Relaxed crystal structures

Lu3Ni2Ge3 (Cmcm), relaxed in r2SCAN:
{"group": "Cmcm", "cell": {"a": 4.122, "b": 10.039, "c": 13.743}, "sites": [["Lu", "4c", 0, 0.1355, 0.25], ["Lu", "8f", 0, 0.4127, 0.1091], ["Ni", "8f", 0, 0.2983, 0.6003], ["Ge", "4c", 0, 0.8389, 0.25], ["Ge", "8f", 0, 0.1223, 0.0385]]}

La3Ru2Ge3 (Cmcm), relaxed in r2SCAN:
{"group": "Cmcm", "cell": {"a": 4.33, "b": 11.63, "c": 14.633}, "sites": [["La", "4c", 0, 0.1364, 0.25], ["La", "8f", 0, 0.4165, 0.1111], ["Ru", "8f", 0, 0.2782, 0.579], ["Ge", "4c", 0, 0.8202, 0.25], ["Ge", "8f", 0, 0.1308, 0.0428]]}

Lu3Mg2Ge3 (P63/mcm), relaxed in r2SCAN:
{"group": "P6_3/mcm", "cell": {"a": 8.186, "c": 5.929}, "sites": [["Lu", "6g", 0.2667, 0, 0.25], ["Mg", "4d", "1/3", "2/3", 0], ["Ge", "6g", 0.6185, 0, 0.25]]}

Sr2Ca3Ge3 (I4cm), relaxed in r2SCAN:
{"group": "I4cm", "cell": {"a": 7.844, "c": 15.396}, "sites": [["Ca", "4a", 0, 0, 0], ["Ca", "8c", 0.1795, 0.6795, 0.8762], ["Sr", "8c", 0.1803, 0.6803, 0.1532], ["Ge", "4a", 0, 0, 0.2726], ["Ge", "8c", 0.3834, 0.8834, 0.0082]]}

Sr2Ca3Ge3 (I-42m), relaxed in r2SCAN:
{"group": "I-42m", "cell": {"a": 7.848, "c": 15.398}, "sites": [["Ca", "4d", 0, 0.5, 0.25], ["Ca", "8i", 0.1782, 0.1782, 0.8844], ["Sr", "8i", 0.1814, 0.1814, 0.6076], ["Ge", "4c", 0, 0.5, 0], ["Ge", "8i", 0.3835, 0.3835, 0.7482]]}

Ba2Sr3Ge3 (I4cm), relaxed in r2SCAN:
{"group": "I4cm", "cell": {"a": 8.301, "c": 16.298}, "sites": [["Sr", "4a", 0, 0, 0], ["Sr", "8c", 0.1805, 0.6805, 0.8733], ["Ba", "8c", 0.1815, 0.6815, 0.1518], ["Ge", "4a", 0, 0, 0.2714], ["Ge", "8c", 0.3884, 0.8884, 0.0074]]}

Y3Rh2Ge3 (Cmcm), relaxed in PBEsol:
{"group": "Cmcm", "cell": {"a": 4.254, "b": 10.428, "c": 14.054}, "sites": [["Y", "4c", 0, 0.1433, 0.25], ["Y", "8f", 0, 0.4177, 0.1106], ["Rh", "8f", 0, 0.2947, 0.5978], ["Ge", "4c", 0, 0.8432, 0.25], ["Ge", "8f", 0, 0.1198, 0.037]]}

Y3Tc2Ge3 (Cmcm), relaxed in PBEsol:
{"group": "Cmcm", "cell": {"a": 4.184, "b": 10.844, "c": 13.99}, "sites": [["Y", "4c", 0, 0.1414, 0.25], ["Y", "8f", 0, 0.4224, 0.1138], ["Tc", "8f", 0, 0.2811, 0.584], ["Ge", "4c", 0, 0.8303, 0.25], ["Ge", "8f", 0, 0.1148, 0.0413]]}

Tc2Ga3Ge3 (P21/c), relaxed in PBEsol:
{"group": "P2_1/n", "cell": {"a": 6.534, "b": 6.383, "c": 6.811, "beta": 91.53}, "sites": [["Tc", "4e", 0.3427, 0.3374, -0.0065], ["Ga", "2c", 0, 0.5, 0], ["Ge", "2b", 0.5, 0, 0], ["Ga", "4e", 0.1596, 0.1499, 0.259], ["Ge", "4e", 0.1503, 0.1507, 0.7338]]}

Y3Os2Ge3 (Cmcm), relaxed in r2SCAN:
{"group": "Cmcm", "cell": {"a": 4.266, "b": 10.84, "c": 13.883}, "sites": [["Y", "4c", 0, 0.1458, 0.25], ["Y", "8f", 0, 0.4219, 0.1134], ["Os", "8f", 0, 0.2866, 0.5832], ["Ge", "4c", 0, 0.8326, 0.25], ["Ge", "8f", 0, 0.1173, 0.0399]]}

Sc3Ru2Ge3 (Cmcm), relaxed in PBEsol:
{"group": "Cmcm", "cell": {"a": 4.105, "b": 10.268, "c": 13.135}, "sites": [["Sc", "4c", 0, 0.1544, 0.25], ["Sc", "8f", 0, 0.424, 0.1132], ["Ru", "8f", 0, 0.2847, 0.584], ["Ge", "4c", 0, 0.8449, 0.25], ["Ge", "8f", 0, 0.1099, 0.0438]]}

Ca3La2Ge3 (P63/mcm), relaxed in r2SCAN:
{"group": "P6_3/mcm", "cell": {"a": 8.715, "c": 7.301}, "sites": [["Ca", "6g", 0.2638, 0, 0.25], ["La", "4d", "1/3", "2/3", 0], ["Ge", "6g", 0.6126, 0, 0.25]]}

La3Lu2Ge3 (P63/mcm), relaxed in r2SCAN:
{"group": "P6_3/mcm", "cell": {"a": 8.821, "c": 6.485}, "sites": [["La", "6g", 0.2581, 0, 0.25], ["Lu", "4d", "1/3", "2/3", 0], ["Ge", "6g", 0.6073, 0, 0.25]]}

Ca3Rh2Ge3 (Cmcm), relaxed in PBEsol:
{"group": "Cmcm", "cell": {"a": 4.299, "b": 10.771, "c": 13.972}, "sites": [["Ca", "4c", 0, 0.1346, 0.25], ["Ca", "8f", 0, 0.4207, 0.1144], ["Rh", "8f", 0, 0.284, 0.5813], ["Ge", "4c", 0, 0.8216, 0.25], ["Ge", "8f", 0, 0.1201, 0.0407]]}

Th3Tc2Ge3 (Cmcm), relaxed in r2SCAN:
{"group": "Cmcm", "cell": {"a": 4.382, "b": 11.048, "c": 14.471}, "sites": [["Th", "4c", 0, 0.1205, 0.25], ["Th", "8f", 0, 0.4091, 0.1162], ["Tc", "8f", 0, 0.2852, 0.577], ["Ge", "4c", 0, 0.8144, 0.25], ["Ge", "8f", 0, 0.1155, 0.0414]]}

Zr3Tc2Ge3 (Cmcm), relaxed in r2SCAN:
{"group": "Cmcm", "cell": {"a": 4.174, "b": 10.393, "c": 13.216}, "sites": [["Zr", "4c", 0, 0.1614, 0.25], ["Zr", "8f", 0, 0.431, 0.1146], ["Tc", "8f", 0, 0.2867, 0.5846], ["Ge", "4c", 0, 0.8507, 0.25], ["Ge", "8f", 0, 0.1089, 0.0424]]}
